Relaxed structures from a DFT study of one Cu atom on free-standing monolayer 1T-SnS2 with two S vacancies, one in each face and as close as they can be

They can include metastable forms and reference structures, such as a clean host or a free molecule. Learned potentials proposed many of the starting structures, and made any amorphous part.

A slab (CuS30Sn16, net moment 1 μB), relaxed in r2SCAN+rVV10:
47
Lattice="14.6204 0 0 -7.3102 12.6617 0 0 0 17" pbc="T T F"
S 1.198 2.973 6.504
S 11.633 2.795 6.813
Sn -0.781 1.54 7.117
S 4.718 2.699 7.072
S -0.934 5.872 7.059
S 2.852 5.961 7.085
S 8.259 2.645 7.195
S 6.457 5.93 7.25
S 10.004 5.938 7.195
S 0.94 9.002 7.248
S -4.593 12.03 7.167
S -0.878 12.138 7.204
S -2.793 9.014 7.256
S 2.867 12.021 7.358
S 4.602 9.127 7.451
S 8.132 9.245 7.512
Sn 2.795 1.65 8.318
Sn 0.971 4.729 8.334
Sn -2.715 4.732 8.457
Sn 10.14 1.557 8.597
Sn 4.62 4.783 8.586
Sn 6.442 1.602 8.654
Sn 8.267 4.768 8.654
Sn -0.931 7.927 8.658
Sn 2.71 7.871 8.729
Sn -2.761 11.143 8.676
Sn 0.865 11.091 8.722
Sn -4.584 7.986 8.769
Sn 6.411 7.956 8.884
Sn -6.393 11.302 9.114
Sn 4.383 10.914 9.21
S -0.727 3.232 9.505
Cu -0.51 0.928 9.579
S 2.72 3.742 9.91
S 10.207 3.667 10.023
S 0.855 6.697 10.027
S 4.567 0.604 10.055
S 8.285 0.561 10.126
S 6.439 3.722 10.098
S -2.702 6.762 10.083
S -0.966 10.04 10.149
S 11.976 0.476 10.168
S 4.535 6.781 10.183
S 8.289 6.821 10.228
S -4.503 10.083 10.301
S 2.505 9.88 10.371
S 6.281 9.924 10.496

A slab (CuS30Sn16, net moment 1 μB), relaxed in r2SCAN+rVV10:
47
Lattice="14.6204 0 0 -7.3102 12.6617 0 0 0 17" pbc="T T F"
S 1.198 2.884 6.483
S 11.64 2.772 6.777
S 4.836 2.753 6.913
S -0.952 5.83 7.006
S 2.827 5.931 7.043
Sn -0.82 1.483 7.147
S 8.271 2.646 7.145
S 6.466 5.939 7.202
S 9.988 5.949 7.155
S -2.845 9.028 7.217
S 0.929 8.981 7.221
S -4.663 12.079 7.158
S -0.893 12.122 7.155
S 2.856 11.983 7.343
S 4.569 9.102 7.445
S 8.112 9.312 7.54
Sn 2.937 1.697 8.074
Sn 0.946 4.701 8.287
Sn 11.876 4.721 8.41
Sn 4.63 4.787 8.514
Sn 10.131 1.543 8.587
Sn 6.476 1.593 8.584
Sn 8.264 4.767 8.612
Sn -0.954 7.909 8.622
Sn -2.784 11.14 8.636
Sn 2.686 7.843 8.709
Sn -4.608 7.993 8.749
Sn 0.846 11.07 8.694
Sn 6.391 7.947 8.875
Sn 4.348 10.899 9.206
Sn -6.454 11.3 9.22
S -0.736 3.191 9.462
Cu 14.021 0.895 9.628
S 2.715 3.602 9.773
S 4.53 0.646 9.938
S 6.421 3.707 10.032
S 10.188 3.687 9.999
S 0.851 6.64 9.995
S -2.732 6.75 10.044
S 8.238 0.54 10.1
S -0.991 10.045 10.115
S 11.915 0.448 10.22
S 4.488 6.722 10.157
S 8.284 6.808 10.204
S -4.501 10.091 10.298
S 2.473 9.845 10.356
S 6.246 9.909 10.517

A slab (CuS30Sn16, net moment 1 μB), relaxed in r2SCAN+rVV10:
47
Lattice="14.6204 0 0 -7.3102 12.6617 0 0 0 17" pbc="T T F"
S 1.016 2.927 6.57
S -4.408 11.96 6.841
S 11.639 2.696 6.944
S -0.945 5.84 7.024
S 4.759 2.744 7.06
S 2.822 5.91 7.149
S 8.202 2.635 7.235
S 9.977 5.867 7.175
S -2.781 8.951 7.159
S 0.951 8.989 7.214
S -0.87 12.143 7.206
S 6.407 5.898 7.285
S 2.815 12.04 7.339
S 4.594 9.134 7.433
S 8.144 9.152 7.438
Sn 2.685 1.547 7.692
Sn 13.646 1.452 7.959
Sn 0.902 4.734 8.395
Sn 11.876 4.716 8.488
Sn -0.931 7.899 8.587
Sn -2.759 11.069 8.58
Sn 6.42 1.575 8.706
Sn 10.064 1.561 8.661
Sn 4.581 4.79 8.678
Sn 8.231 4.757 8.693
Sn 2.707 7.89 8.731
Sn 10.039 7.926 8.696
Sn 0.865 11.073 8.712
Sn 6.402 7.962 8.855
Sn -6.369 11.211 9.051
Sn 4.367 10.977 9.16
S -0.835 3.415 9.68
S -2.711 6.76 10.039
S 0.833 6.75 10.028
S 11.941 0.556 10.097
Cu 3.225 1.871 10.128
S 6.381 3.696 10.149
S 10.122 3.692 10.075
S 2.658 3.921 10.129
S -0.966 9.982 10.086
S 4.741 0.377 10.24
S 8.252 0.537 10.162
S 4.543 6.843 10.209
S 8.267 6.837 10.214
S -4.429 9.981 10.21
S 2.526 9.914 10.36
S 6.288 9.975 10.43

A slab (CuS30Sn16, net moment 1 μB), relaxed in r2SCAN+rVV10:
47
Lattice="14.6204 0 0 -7.3102 12.6617 0 0 0 17" pbc="T T F"
S 1.122 2.925 6.508
S 11.588 2.753 6.786
S -0.955 5.889 6.924
S 4.678 2.661 7.013
S 2.826 5.929 7.017
S -4.564 11.987 7.036
S 9.968 5.888 7.104
S -2.803 8.982 7.134
S -0.859 12.117 7.122
S 8.24 2.606 7.154
S 6.417 5.883 7.213
S 0.949 8.998 7.157
S 4.591 9.091 7.413
S 8.112 9.092 7.381
S 2.899 12.006 7.352
Sn -0.846 1.695 7.47
Sn 2.772 1.618 8.262
Sn 0.921 4.758 8.266
Sn -2.742 4.749 8.378
Sn 4.569 4.738 8.54
Sn -0.938 7.909 8.523
Sn 10.112 1.544 8.604
Sn 6.42 1.569 8.597
Sn 8.229 4.729 8.611
Sn -2.726 11.096 8.565
Sn 2.698 7.85 8.657
Sn 10.035 7.915 8.664
Sn 0.875 11.065 8.66
Sn -6.26 11.133 8.839
Sn 6.366 7.9 8.864
Sn 4.371 10.871 9.211
Cu 13.824 0.046 9.388
S -0.853 3.405 9.484
S 2.646 3.699 9.845
S 0.824 6.704 9.944
S 4.548 0.54 9.971
S 6.387 3.677 10.048
S 10.157 3.683 9.977
S -2.713 6.762 9.983
S 8.243 0.527 10.087
S 4.481 6.714 10.137
S -0.973 9.998 10.052
S 8.279 6.787 10.164
S -4.475 10.006 10.177
S 11.867 0.451 10.285
S 2.464 9.838 10.323
S 6.216 9.808 10.492

A slab (CuS30Sn16, net moment 1 μB), relaxed in r2SCAN+rVV10:
47
Lattice="14.6204 0 0 -7.3102 12.6617 0 0 0 17" pbc="T T F"
S 1.143 2.846 6.453
S 11.655 2.766 6.738
S 4.809 2.743 6.783
S -0.966 5.937 6.835
S 2.815 5.913 6.922
S 9.988 5.948 7.03
S -0.895 12.125 7.046
S 8.317 2.606 7.067
S 6.453 5.912 7.11
S -2.853 9.036 7.093
S 0.934 9.011 7.064
S -4.727 12.124 7.128
S 2.842 12.074 7.216
S 4.624 8.962 7.284
Sn -0.842 1.705 7.53
S 8.112 9.222 7.473
Sn 2.944 1.697 7.949
Sn 0.908 4.794 8.166
Sn -2.745 4.788 8.305
Sn 4.599 4.753 8.404
Sn -0.938 7.957 8.445
Sn 6.483 1.576 8.481
Sn 8.261 4.733 8.517
Sn -2.785 11.146 8.522
Sn 10.149 1.544 8.581
Sn 2.719 7.882 8.561
Sn 10.022 7.947 8.646
Sn 0.906 11.093 8.561
Sn 6.366 7.853 8.802
Sn 4.498 10.938 8.992
Sn 8.138 11.016 9.283
Cu 13.672 0.098 9.434
S -0.842 3.507 9.449
S 2.637 3.507 9.629
S 4.5 0.658 9.819
S 6.369 3.673 9.922
S 10.164 3.717 9.906
S 0.852 6.735 9.851
S -2.684 6.799 9.913
S 8.219 0.54 10.014
S -0.946 10.032 9.965
S 4.445 6.647 10.05
S 8.276 6.752 10.106
S 2.574 9.895 10.166
S -4.422 9.991 10.24
S 11.749 0.588 10.34
S 6.275 9.624 10.547

A slab (CuS30Sn16, net moment 1 μB), relaxed in r2SCAN+rVV10:
47
Lattice="14.6204 0 0 -7.3102 12.6617 0 0 0 17" pbc="T T F"
S -4.273 12.232 6.452
S 8.221 8.718 6.738
S 4.78 2.798 6.78
S -2.653 8.859 6.837
S -0.784 12.145 6.922
S 10.143 5.681 7.031
S 2.738 5.827 7.048
S 0.824 2.504 7.132
S 8.345 2.637 7.108
S -0.913 5.674 7.096
S 6.414 5.902 7.065
S 0.958 8.967 7.066
S 4.563 9.089 7.214
S 2.76 12.189 7.282
S 12.041 2.418 7.476
Sn -6.257 11.088 7.529
Sn 2.943 1.704 7.945
Sn -2.705 11.052 8.166
Sn -4.538 7.894 8.307
Sn 6.415 1.61 8.403
Sn -0.89 7.874 8.45
Sn 0.947 4.68 8.526
Sn 4.604 4.831 8.48
Sn 8.228 4.792 8.515
Sn 11.89 4.71 8.649
Sn 2.748 7.904 8.563
Sn 6.41 8.021 8.577
Sn 0.874 11.079 8.562
Sn 9.981 1.59 8.801
Sn 4.412 11.093 8.988
Sn 13.602 1.542 9.289
S -4.696 10.185 9.449
Cu 6.921 11.795 9.44
S 4.355 0.533 9.627
S 2.819 3.57 9.817
S 6.364 3.683 9.92
S -2.767 6.942 9.917
S 8.298 6.947 9.905
S -1.053 10.037 9.854
S 7.975 0.529 10.05
S 0.904 6.829 9.969
S 4.577 6.853 10.012
S 9.982 3.795 10.106
S -0.87 3.84 10.243
S 2.548 9.949 10.165
S 6.381 9.884 10.339
S 11.465 0.623 10.548

A slab (CuS30Sn16, net moment 1 μB), relaxed in r2SCAN+rVV10:
47
Lattice="14.6204 0 0 -7.3102 12.6617 0 0 0 17" pbc="T T F"
S 4.769 2.752 6.758
S -4.563 12.17 6.775
S 0.931 2.658 6.895
S -0.909 12.137 6.919
S 8.339 2.648 7.023
S -0.941 5.771 7.002
S 2.75 5.829 6.953
S 6.442 5.859 7.017
S -2.767 8.944 6.966
S 8.209 8.878 6.975
S 0.905 8.966 6.966
S 10.104 5.783 7.06
S 4.592 8.975 7.061
S 2.733 12.179 7.061
S 12.068 2.469 7.29
Sn 7.765 11.335 7.588
Sn 2.907 1.739 7.974
Sn 6.441 1.6 8.372
Sn 0.922 4.723 8.402
Sn 4.599 4.798 8.401
Sn -0.91 7.904 8.44
Sn 2.732 7.906 8.444
Sn -2.767 11.091 8.351
Sn 0.888 11.077 8.435
Sn 8.251 4.758 8.493
Sn -4.55 7.924 8.504
Sn 6.382 7.927 8.537
Sn 10.068 1.574 8.602
Sn -2.706 4.712 8.555
Sn 4.488 11.095 8.666
Sn -0.83 1.515 9.031
S 4.394 0.606 9.692
S 2.774 3.591 9.765
S 8.106 0.522 9.931
S 6.366 3.671 9.876
S 0.924 6.844 9.885
S 4.538 6.81 9.939
S -2.715 6.865 9.945
S -0.938 10.048 9.862
S 10.04 3.714 10.014
S 8.234 6.886 9.964
S -4.355 9.996 10.022
S 2.651 9.98 9.959
Cu 8.212 10.468 10.029
S -0.844 3.845 10.083
S 11.651 0.499 10.242
S 6.204 9.886 10.23

A slab (CuS30Sn16, net moment 1 μB), relaxed in r2SCAN+rVV10:
47
Lattice="14.6204 0 0 -7.3102 12.6617 0 0 0 17" pbc="T T F"
S 7.953 8.915 6.594
S -4.393 12.255 6.634
S -2.533 9.031 6.671
S 4.815 2.813 6.807
S 10.121 5.456 6.889
S 0.912 2.647 6.992
S 2.753 5.827 7.035
S -0.793 12.147 6.977
S -0.935 5.734 7.078
S 6.439 5.857 7.075
S 0.918 8.976 7.097
S 8.384 2.606 7.151
S 4.521 9.095 7.244
S 2.894 12.076 7.348
S 12.084 2.413 7.455
Sn 10.034 7.889 7.452
Sn 8.043 11.193 7.876
Sn 2.957 1.732 7.954
Sn -2.794 11.119 8.244
Sn 6.452 1.6 8.461
Sn 0.936 4.701 8.499
Sn 4.606 4.8 8.486
Sn -0.938 7.888 8.479
Sn 8.248 4.766 8.563
Sn 2.701 7.858 8.575
Sn 6.376 7.958 8.563
Sn 0.847 11.066 8.594
Sn -2.685 4.699 8.651
Sn 10.09 1.553 8.782
Sn -0.746 1.492 9.149
Sn 4.345 10.946 9.1
S -4.774 10.316 9.579
S 4.414 0.59 9.692
S 2.794 3.572 9.819
Cu -4.624 8.102 9.918
S -1.113 10.042 9.869
S 6.389 3.687 9.956
S 0.875 6.809 9.972
S 4.552 6.831 10.015
S -2.728 6.91 9.965
S 8.139 6.868 10.012
S 6.42 10.042 10.027
S 8.102 0.505 10.075
S 10.047 3.764 10.106
S -0.833 3.848 10.187
S 2.477 9.88 10.244
S 11.686 0.427 10.406

A slab (CuS30Sn16, net moment 1 μB), relaxed in r2SCAN+rVV10:
47
Lattice="14.6204 0 0 -7.3102 12.6617 0 0 0 17" pbc="T T F"
S 1.021 2.823 6.703
S 8.224 8.812 6.837
S 4.6 2.604 6.941
S 11.776 2.618 6.913
S 6.371 5.708 6.912
S -0.944 5.84 6.933
S 2.784 5.883 6.941
S 8.221 2.575 7.017
S 10.052 5.755 6.971
S -2.777 9.006 7.036
S 0.91 8.993 7.032
S -0.968 12.101 7.034
S 4.581 9.143 7.1
S -4.77 11.979 7.131
S 2.777 12.072 7.099
Cu 8.204 10.778 7.966
Sn -0.847 1.486 8.081
Sn 2.709 1.631 8.263
Sn 0.906 4.74 8.317
Sn 6.432 7.84 8.276
Sn 4.561 4.74 8.418
Sn 8.229 4.704 8.431
Sn 11.89 4.699 8.401
Sn 10.004 7.888 8.408
Sn 6.372 1.558 8.481
Sn 10.055 1.568 8.521
Sn -0.945 7.894 8.47
Sn 2.722 7.891 8.476
Sn -2.802 11.07 8.547
Sn 0.841 11.067 8.512
Sn 4.377 11.065 8.795
S 6.662 10.296 9.589
S -0.86 3.521 9.717
S 2.722 3.739 9.844
S 6.377 3.7 9.902
S 10.052 3.698 9.924
S -2.772 6.79 9.889
S 0.891 6.78 9.884
S 4.642 6.9 9.862
S 8.178 6.85 9.866
S 4.534 0.519 9.951
S 8.177 0.516 9.955
S -0.926 9.996 9.966
S 11.767 0.499 10.05
S -4.438 9.892 10.148
S 2.645 9.91 10.085
Sn -6.037 11.928 10.297

A slab (CuS30Sn16, net moment 1 μB), relaxed in r2SCAN+rVV10:
47
Lattice="14.6204 0 0 -7.3102 12.6617 0 0 0 17" pbc="T T F"
S 1.051 2.818 6.759
S -4.354 12.23 6.77
S 11.71 2.652 6.914
S 4.651 2.693 7.041
S -0.928 5.821 6.984
S 8.139 8.768 6.976
S -2.773 8.972 7.033
Cu -5.863 10.782 6.967
S 8.229 2.62 7.114
S 6.385 5.835 7.136
S 10.031 5.782 7.051
S 2.802 5.899 7.068
S 0.945 8.982 7.122
S -0.859 12.135 7.061
S 2.811 12.052 7.234
S 4.586 9.157 7.306
Sn 13.72 1.475 7.967
Sn 2.767 1.659 8.336
Sn 0.91 4.728 8.397
Sn 11.89 4.698 8.442
Sn -0.937 7.894 8.504
Sn 10.032 7.901 8.492
Sn -2.748 11.096 8.462
Sn 6.406 1.586 8.556
Sn 10.067 1.561 8.596
Sn 8.229 4.739 8.558
Sn 4.582 4.768 8.564
Sn 2.702 7.882 8.626
Sn 6.397 7.94 8.647
Sn 0.853 11.076 8.598
Sn 4.347 11.011 9.026
Sn -6.387 11.602 9.415
S -0.865 3.443 9.708
S 4.549 0.51 9.94
S 2.705 3.72 9.938
S -2.751 6.801 9.936
S 8.196 0.531 10.047
S 6.401 3.699 10.033
S 10.092 3.699 9.995
S 0.844 6.762 9.974
S 8.257 6.867 10.031
S -4.482 9.988 10.026
S -0.987 10.01 9.982
S 11.852 0.522 10.104
S 4.562 6.853 10.078
S 2.539 9.904 10.241
S 6.361 10.032 10.224

A slab (CuS30Sn16, net moment 1 μB), relaxed in r2SCAN+rVV10:
47
Lattice="14.6204 0 0 -7.3102 12.6617 0 0 0 17" pbc="T T F"
S 1.122 2.941 6.242
S 11.674 2.755 6.441
S -0.922 5.904 6.641
S 2.56 12.235 6.559
S 4.655 2.738 6.67
S 8.13 2.77 6.726
S -0.961 12.151 6.73
S 9.991 5.924 6.845
S 2.865 6.017 6.778
S -2.791 8.984 6.845
S -4.632 11.999 6.778
S 1.036 8.996 6.862
S 6.408 6.012 7.003
Sn -0.828 1.53 7.277
S 8.11 9.107 7.276
S 4.689 9.339 7.472
Cu 4.451 11.557 7.49
Sn 2.767 1.657 7.91
Sn 9.986 1.609 8.016
Sn 0.93 4.749 7.98
Sn -2.711 4.723 8.075
Sn 6.372 1.61 8.204
Sn -0.921 7.929 8.235
Sn 0.876 11.152 8.166
Sn 4.576 4.782 8.263
Sn 8.237 4.767 8.316
Sn -2.758 11.12 8.254
Sn -4.532 7.935 8.439
Sn 2.704 7.894 8.46
Sn -6.317 11.245 8.73
Sn 6.475 7.899 8.783
S -0.846 3.353 9.194
S 11.942 0.356 9.447
S 4.557 0.583 9.637
S 8.253 0.571 9.617
S 10.159 3.594 9.598
S 2.67 3.724 9.554
S 6.392 3.679 9.728
S -2.663 6.733 9.706
S 0.827 6.713 9.673
S -0.893 10.068 9.673
Sn 4.561 10.642 9.83
S 4.496 6.751 9.921
S -4.377 10.004 9.928
S 8.371 6.723 9.979
S 2.335 9.871 10.173
S 6.454 9.619 10.758

A slab (CuS30Sn16, net moment 1 μB), relaxed in r2SCAN+rVV10:
47
Lattice="14.6204 0 0 -7.3102 12.6617 0 0 0 17" pbc="T T F"
S 0.985 2.734 6.532
S 11.598 2.681 6.761
S 4.654 2.687 6.904
S -0.942 5.819 6.919
S -4.48 12.013 6.913
S 10.01 5.865 7.036
S 2.767 5.959 6.955
S 8.192 2.652 7.076
S 6.407 5.978 7.07
S -2.724 8.941 7.061
S 1.013 8.969 7.134
S -0.878 12.114 7.051
S 5.005 9.685 7.199
Cu 6.106 11.647 7.231
S 8.313 9.11 7.274
S 2.759 12.072 7.263
Sn 13.636 1.513 7.593
Sn 2.795 1.564 8.177
Sn 0.898 4.638 8.213
Sn 11.862 4.679 8.345
Sn 4.572 4.788 8.385
Sn 6.382 1.596 8.507
Sn 8.207 4.777 8.502
Sn -0.948 7.883 8.498
Sn -2.741 11.091 8.479
Sn 10.025 1.533 8.567
Sn -4.529 7.906 8.608
Sn 0.863 11.11 8.587
Sn 2.539 7.779 8.721
Sn 6.475 8.062 8.656
Sn -6.307 11.196 8.875
Sn 4.454 10.984 9.274
S -0.859 3.265 9.478
S 2.691 3.728 9.75
S 4.547 0.55 9.904
S 6.344 3.748 9.931
S 10.102 3.69 9.917
S -2.706 6.711 9.947
S 4.531 6.892 9.913
S 8.155 0.566 10.045
S 0.764 6.632 9.963
S 8.25 6.823 10.049
S -0.946 9.992 9.98
S 11.879 0.584 10.071
S -4.407 9.982 10.114
S 2.513 9.86 10.24
S 6.314 9.846 10.468

A slab (CuS30Sn16, net moment 1 μB), relaxed in r2SCAN+rVV10:
47
Lattice="14.6204 0 0 -7.3102 12.6617 0 0 0 17" pbc="T T F"
S 4.864 2.81 6.733
S 1.011 2.561 6.807
S -4.59 12.26 6.81
S 2.727 5.77 6.921
S 0.876 8.95 6.911
S -0.952 12.142 6.922
S 8.33 2.666 7.019
S -0.966 5.751 6.981
S 10.07 5.818 7.032
S 6.471 5.885 7.018
S 4.601 8.803 6.954
S -2.816 8.955 6.982
S 2.611 12.249 6.954
S 11.966 2.536 7.195
S 8.177 9.1 7.196
Cu 0.752 0.438 7.753
Sn 3.074 1.777 7.975
Sn 4.646 11.125 8.298
Sn 6.476 1.593 8.388
Sn 0.912 4.699 8.367
Sn 4.615 4.817 8.387
Sn -0.917 7.915 8.406
Sn 2.732 7.917 8.38
Sn -2.787 11.106 8.37
Sn 0.91 11.073 8.381
Sn 11.863 4.749 8.519
Sn 8.237 4.759 8.501
Sn 10.041 7.904 8.52
Sn 10.019 1.553 8.582
Sn 6.351 7.905 8.581
Sn 13.466 1.562 8.983
Sn 8.084 10.886 8.984
S 4.475 0.614 9.739
S 2.767 3.573 9.738
S 0.921 6.84 9.835
S -0.928 10.043 9.836
S 2.788 10.053 9.776
S 8.124 0.503 9.939
S 6.355 3.672 9.885
S 4.495 6.788 9.938
S -2.718 6.875 9.938
S 10.036 3.716 9.988
S -0.852 3.809 10.04
S 8.234 6.837 9.988
S -4.44 10.024 10.042
S 11.624 0.573 10.267
S 6.305 9.784 10.267

A slab (CuS30Sn16, net moment 1 μB), relaxed in r2SCAN+rVV10:
47
Lattice="14.6204 0 0 -7.3102 12.6617 0 0 0 17" pbc="T T F"
S 4.599 8.717 6.747
S 2.536 12.289 6.746
S 4.764 2.753 6.754
S 0.852 8.935 6.828
S 0.921 2.608 6.919
S 2.726 5.762 6.882
S -0.96 12.145 6.882
S -4.592 12.157 6.917
S 8.337 2.665 7.01
S -0.948 5.761 6.958
S 10.077 5.821 7.016
S 6.475 5.891 7.012
S -2.797 8.962 6.959
S 11.966 2.563 7.099
S 8.201 9.083 7.1
Sn 4.467 11.023 7.717
Sn 2.958 1.708 8.017
Sn 2.718 7.903 8.285
Sn 0.891 11.069 8.285
Sn 6.467 1.602 8.369
Sn 0.934 4.747 8.377
Sn 4.618 4.804 8.37
Sn -0.918 7.913 8.368
Sn -2.734 11.1 8.377
Sn -2.741 4.754 8.495
Sn 8.249 4.765 8.484
Sn -4.566 7.914 8.497
Sn 10.098 1.541 8.555
Sn 6.382 7.979 8.557
Sn -0.914 1.662 8.687
Sn -6.33 11.043 8.687
Cu 6.038 11.93 9.425
S 2.864 10.098 9.547
S 4.489 0.608 9.748
S 2.77 3.588 9.748
S 0.942 6.892 9.812
S -0.873 10.036 9.811
S 8.167 0.478 9.857
S 6.373 3.682 9.867
S 4.494 6.839 9.857
S -2.704 6.882 9.915
S 10.062 3.712 9.957
S -0.831 3.807 9.992
S 8.243 6.861 9.959
S -4.431 10.042 9.992
S 11.699 0.625 10.253
S 6.392 9.825 10.255

A slab (CuS30Sn16, net moment 1 μB), relaxed in r2SCAN+rVV10:
47
Lattice="14.6204 0 0 -7.3102 12.6617 0 0 0 17" pbc="T T F"
S 8.006 9.004 6.597
S 4.726 2.699 6.841
S 1.048 2.772 6.77
S 10.085 5.609 6.82
S 6.394 5.812 6.94
S -2.636 9.169 6.941
S 11.794 2.614 6.983
S -0.951 5.848 6.978
S 2.773 5.884 6.953
S 8.256 2.606 7.052
S 0.866 8.999 7.102
S 4.519 9.182 7.125
S -1.025 12.117 7.126
S 2.745 12.09 7.18
S -5.017 12.08 7.524
Sn 9.919 7.974 7.57
Sn 2.893 1.747 8.119
Sn 13.736 1.434 8.187
Sn 0.906 4.744 8.343
Sn 6.462 8.014 8.304
Sn 4.601 4.828 8.412
Sn 8.224 4.766 8.44
Sn 6.413 1.6 8.51
Sn -2.714 4.706 8.468
Sn -0.949 7.895 8.544
Sn 2.717 7.9 8.519
Sn 10.049 1.578 8.577
Sn 0.818 11.083 8.584
Sn -2.858 11.104 8.699
Sn 4.357 11.034 8.89
S -0.83 3.502 9.758
S 2.734 3.636 9.784
S 4.471 0.676 9.929
S 6.372 3.741 9.904
S 10.045 3.745 9.943
S 0.914 6.757 9.927
S 8.104 6.844 9.898
S 4.625 6.912 9.879
S 6.478 10.115 9.857
Sn -6.234 11.866 9.925
S 8.166 0.536 10.025
S -2.641 6.733 10.012
S -0.966 9.999 10.034
S 11.767 0.512 10.102
Cu -4.555 7.888 10.058
S 2.573 9.93 10.152
S -4.437 10.092 10.403

A slab (CuS30Sn16, net moment 1 μB), relaxed in r2SCAN+rVV10:
47
Lattice="14.6204 0 0 -7.3102 12.6617 0 0 0 17" pbc="T T F"
S 1.067 2.719 6.563
S 4.826 2.775 6.64
S 11.777 2.71 6.788
S 2.809 5.849 6.791
S -0.918 5.855 6.787
S -0.902 12.151 6.841
S 2.609 12.31 6.761
S 8.316 2.706 6.915
S 4.695 8.769 6.876
S -2.772 8.997 6.928
S 0.97 8.995 6.855
Cu 4.127 10.818 6.875
S -4.593 12.134 6.909
S 6.518 5.939 6.973
S 10.062 5.929 6.963
S 8.184 9.267 7.317
Sn 2.984 1.716 7.837
Sn 13.719 1.48 7.943
Sn 0.948 4.729 8.14
Sn 6.486 1.616 8.29
Sn -2.689 4.763 8.305
Sn 4.644 4.799 8.269
Sn -0.881 7.932 8.31
Sn 2.77 7.898 8.326
Sn -2.714 11.128 8.343
Sn 0.93 11.114 8.298
Sn 10.111 1.62 8.418
Sn 8.282 4.79 8.415
Sn -4.525 7.971 8.514
Sn 6.448 7.952 8.608
Sn -6.3 11.232 9.032
Sn 4.667 11.136 9.312
S -0.793 3.537 9.559
S 2.754 3.555 9.566
S 4.535 0.65 9.661
S 0.943 6.79 9.716
S 8.223 0.546 9.796
S 6.399 3.7 9.787
S 10.131 3.736 9.842
S -2.627 6.822 9.828
S -0.853 10.053 9.769
S 4.528 6.775 9.853
S 2.59 9.945 9.946
S 8.297 6.847 9.979
S -4.294 9.995 10.056
S 11.767 0.727 10.154
S 6.332 9.755 10.437
